Relaxed structures from a DFT study of O on N's site next to interstitial H in Si2N2O (Cmc21)

They can include metastable forms, forms that only their symmetry keeps from distorting, and reference structures, such as a clean host or a free molecule. Many lattices were held, and may come from another functional. Learned potentials proposed many of the starting structures, and made any amorphous part.

A supercell with the defect (1 H, 63 N, 33 O and 64 Si atoms, charge -1, net moment 1 μB), relaxed in HSE06:
161
Lattice="4.4423 8.2515 -9.7118 -4.4423 -8.2515 -9.7118 -13.327 -2.7505 0" pbc="T T T"
N -2.029 -0.635 -18.658
Si -10.436 -0.788 -16.961
Si -7.303 -0.831 -16.995
Si -1.369 -0.819 -16.972
O -8.875 -1.153 -16.742
N -1.929 0.698 -16.254
N -6.38 -2.072 -16.247
N -2.426 -2.06 -16.246
N -6.941 0.68 -16.241
O -11.303 -1.892 -16.138
O -13.269 -3.689 -15.952
Si -10.499 -4.668 -14.636
Si -7.328 -4.67 -14.588
Si -11.764 -1.908 -14.57
Si -5.995 -1.931 -14.578
Si -2.828 -1.916 -14.589
Si -7.301 0.823 -14.565
Si -1.543 0.831 -14.592
Si -10.448 0.842 -14.549
O -8.907 -4.37 -14.403
O -4.42 -1.633 -14.348
O -8.87 1.149 -14.304
O 0.013 1.233 -14.303
N -10.853 -6.169 -13.818
N -11.34 -3.398 -13.821
N -6.404 -3.432 -13.821
N -2.468 -3.426 -13.802
N -10.833 -0.662 -13.799
N -6.919 -0.688 -13.821
N -1.956 -0.657 -13.804
N -6.378 2.065 -13.812
N -2.486 2.068 -13.818
Si -10.472 -6.319 -12.153
Si -11.739 -3.563 -12.16
Si -6.019 -3.586 -12.152
Si -7.303 -0.839 -12.151
Si -2.86 1.919 -12.151
Si -7.321 -6.325 -12.15
Si -2.861 -3.582 -12.138
Si -10.455 -0.817 -12.139
Si -1.566 -0.823 -12.148
Si -6.003 1.913 -12.138
Si -1.581 4.671 -12.14
Si 1.569 4.683 -12.131
O -8.897 -6.641 -11.914
O -13.314 -3.882 -11.919
O -4.442 -3.893 -11.918
O -8.879 -1.145 -11.908
O -4.431 1.593 -11.908
O -0.006 4.356 -11.903
N -15.302 -7.593 -11.359
N -11.389 -7.567 -11.385
N -10.841 -4.815 -11.388
N -6.948 -4.817 -11.393
N -11.372 -2.063 -11.379
N -6.387 -2.082 -11.39
N -2.472 -2.077 -11.381
N -10.835 0.687 -11.38
N -6.912 0.657 -11.396
N -1.944 0.68 -11.382
N -6.392 3.408 -11.376
N -2.504 3.429 -11.384
N 1.937 6.19 -11.38
Si -14.928 -7.465 -9.688
Si -11.766 -7.43 -9.712
Si -6.051 -7.427 -9.709
Si -10.469 -4.668 -9.717
Si -7.322 -4.671 -9.718
Si -11.756 -1.916 -9.711
Si -6.005 -1.941 -9.719
Si -2.854 -1.932 -9.713
Si -10.447 0.831 -9.712
Si -7.278 0.797 -9.723
Si -1.578 0.83 -9.713
Si -6.039 3.564 -9.688
Si -2.897 3.581 -9.713
Si -1.584 6.317 -9.715
Si 1.576 6.35 -9.695
Si -16.244 -10.252 -9.635
O -13.347 -7.152 -9.46
O -4.476 -7.085 -9.476
O -8.896 -4.339 -9.482
O -4.431 -1.618 -9.485
O -8.858 1.091 -9.517
O -0.004 1.15 -9.469
O -4.465 3.932 -9.472
O -0.016 6.601 -9.476
N -11.377 -8.934 -8.956
N -10.854 -6.175 -8.956
N -6.962 -6.168 -8.965
N -11.384 -3.425 -8.951
N -6.381 -3.443 -8.96
N -10.839 -0.675 -8.95
N -6.927 -0.71 -8.96
N -1.945 -0.68 -8.954
N -6.303 2.003 -8.983
N -2.509 2.07 -8.962
N -1.964 4.814 -8.958
N 1.984 4.833 -8.957
N -15.309 -8.973 -8.907
N -2.492 -3.438 -8.947
N -7.084 4.708 -8.923
H -8.47 2.687 -7.898
Si -7.887 3.97 -7.474
Si -10.463 -6.327 -7.285
Si -7.311 -6.347 -7.29
Si -11.754 -3.578 -7.278
Si -6.014 -3.596 -7.285
Si -2.866 -3.563 -7.274
Si -7.308 -0.851 -7.289
Si -10.462 -0.827 -7.279
Si -1.571 -0.822 -7.282
Si -5.989 1.893 -7.284
Si -2.854 1.926 -7.284
Si -1.551 4.675 -7.295
Si 1.612 4.705 -7.282
O -8.886 -1.157 -7.054
O 0.027 4.381 -7.066
O -8.894 -6.646 -7.05
O -13.327 -3.906 -7.042
O -4.436 -3.905 -7.037
O -4.415 1.591 -7.013
N -6.447 3.38 -6.567
N -15.232 -7.519 -6.521
N -10.837 -4.821 -6.521
N -6.946 -4.826 -6.535
N -11.378 -2.075 -6.515
N -6.392 -2.092 -6.527
N -2.508 -2.049 -6.526
N -6.906 0.638 -6.53
N -10.838 0.671 -6.518
N -1.924 0.689 -6.532
N -2.465 3.43 -6.537
Si -7.309 -4.683 -4.862
Si -6.021 -1.93 -4.856
Si -2.873 -1.913 -4.851
Si -7.302 0.822 -4.867
Si -1.574 0.834 -4.854
Si -10.456 -4.674 -4.848
Si -11.754 -1.929 -4.84
Si -10.458 0.817 -4.847
O -8.883 -4.354 -4.617
O -4.448 -1.606 -4.614
O -8.879 1.116 -4.63
O -0.001 1.143 -4.605
N -11.375 -3.434 -4.08
N -6.394 -3.435 -4.1
N -2.489 -3.415 -4.092
N -10.846 -0.686 -4.074
N -6.935 -0.685 -4.097
N -1.955 -0.67 -4.099
N -2.503 2.078 -4.11
Si -11.754 -3.591 -2.401
Si -10.48 -0.851 -2.395
Si -7.322 -0.826 -2.429
Si -1.582 -0.821 -2.422
O -13.335 -3.9 -2.195
O -8.895 -1.145 -2.181
N -6.407 -2.074 -1.674
N -1.954 0.693 -1.685
N -11.371 -2.102 -1.612
